Relaxed structures: BiY on amorphous SiO2

The learned potential PET-MAD made the oxide and the electrode by melting and quenching. DFT then relaxed the atoms toward forces of 0.1 eV/Å.

A periodic stack of oxide and electrode (Bi18O68Si34Y17), relaxed in r2SCAN:
137
Lattice="10.5 0 0 0 10.5 0 0 0 26.4785" pbc="T T T"
O 5.477 9.037 0.052
O 4.936 1.836 0.164
O 8.104 8.866 0.588
Si 9.524 8.092 0.862
Si 6.639 9.28 1.122
O 2.925 0.663 1.262
Si 5.594 1.71 1.628
O 6.442 0.327 1.717
O 10.347 9.214 1.657
O 9.743 6.749 1.805
O 6.242 3.141 2.168
O 6.491 8.16 2.261
O 1.866 6.508 2.426
O 0.823 0.88 2.522
O 4.011 4.791 2.555
Si 2.442 1.175 2.75
O 4.332 2.005 2.767
Si 0.316 6.16 2.896
Si 10.361 10.19 2.906
Si 4.92 3.562 3.095
O 0.242 4.542 3.088
Si 3.237 6.093 3.207
O 2.058 2.653 3.42
O 4.341 7.273 3.366
O 8.92 0.265 3.472
Si 5.849 7.78 3.645
O 2.967 0.066 3.861
Si 0.71 3.326 4.064
O 0.464 9.419 4.197
O 9.838 2.505 4.434
O 10.452 6.752 4.369
O 6.764 6.714 4.473
O 5.95 9.145 4.538
O 5.23 3.844 4.642
O 2.73 5.792 4.69
Si 8.896 1.235 4.785
O 7.358 1.569 5.237
Si 3.3 0.011 5.44
O 1.282 3.769 5.526
O 4.49 1.144 5.577
Si 0.414 9.796 5.753
O 9.711 0.427 6.027
Si 2.189 5.025 6.001
Si 10.333 6.869 5.981
Si 7.149 6.559 6.055
Si 5.647 9.155 6.12
O 1.82 0.024 6.182
Si 5.994 1.431 6.175
Si 5.168 4.184 6.247
O 4.023 9.199 6.155
O 8.75 6.488 6.321
O 0.045 8.412 6.493
O 6.272 5.321 6.585
O 3.648 4.617 6.668
O 1.06 6.021 6.673
O 6.522 7.939 6.799
O 6.29 10.456 6.913
O 5.766 2.829 6.954
Y 10.445 1.558 8.516
Bi 2.631 2.683 8.999
Y 7.172 9.116 9.035
Bi 8.837 3.884 9.514
Bi 5.549 6.737 10.122
Bi 9.962 9.435 10.269
Bi 5.665 0.863 10.404
Y 5.03 3.745 10.639
Y 2.215 0.423 11.176
Y 1.082 3.795 11.412
Y 8.358 6.14 11.505
Y 8.516 1.619 11.694
Y 5.666 9.038 12.2
Bi 0.905 6.257 13.182
Y 4.505 6.138 13.318
Bi 6.866 3.814 13.396
Bi 2.914 9.016 13.415
Y 9.993 9.104 13.493
Bi 0.679 1.72 13.811
Y 4.568 1.388 14.099
Bi 7.328 7.36 14.265
Bi 7.369 0.126 14.378
Y 2.47 4.065 14.978
Y 9.522 4.488 14.965
Y 1.698 7.656 16.068
Y 6.355 4.172 16.448
Bi 4.234 6.245 16.788
Bi 9.469 9.189 16.85
Bi 3.861 9.839 16.822
Bi 4.008 2.439 17.223
Y 1.042 1.401 17.309
Bi 8.748 2.625 17.429
Y 6.732 0.302 17.643
Bi 1.018 4.934 17.643
Bi 8.607 5.859 17.718
Si 0.341 9.178 19.233
O 0.665 0.376 19.486
O 7.481 0.014 19.554
O 7.05 7.994 20.038
O 1.696 8.579 19.951
O 9.574 8.915 20.255
Si 7.991 9.303 20.432
O 2.849 6.282 20.473
O 4.402 8.328 20.544
O 5.428 5.864 20.581
O 1.295 2.514 20.776
Si 5.767 7.449 20.836
Si 2.842 7.873 20.81
Si 0.748 1.009 20.987
O 3.517 3.878 21.131
Si 4.003 5.413 21.217
Si 2.097 3.476 21.806
O 9.915 0.884 21.96
O 7.75 9.573 22.033
O 1.628 0.12 22.079
O 1.201 4.768 22.257
O 6.124 7.579 22.425
O 2.575 7.973 22.431
O 4.051 5.842 22.8
Si 0.335 0.117 23.125
O 2.388 2.662 23.177
Si 7.002 8.712 23.161
Si 3.21 6.999 23.571
O 10.114 6.379 23.691
O 10.421 9.155 23.661
Si 0.843 5.313 23.758
O 8.104 8.023 24.136
O 5.976 9.614 24.05
Si 9.698 7.835 24.303
O 0.542 1.175 24.357
O 2.063 6.188 24.387
Si 1.46 2.522 24.497
O 0.636 3.936 24.649
O 4.037 7.885 24.644
Si 4.784 9.247 25.078
O 3.705 10.457 25.257
O 2.457 2.287 25.747
O 10.093 7.772 25.879
Si 3.471 1.169 26.306
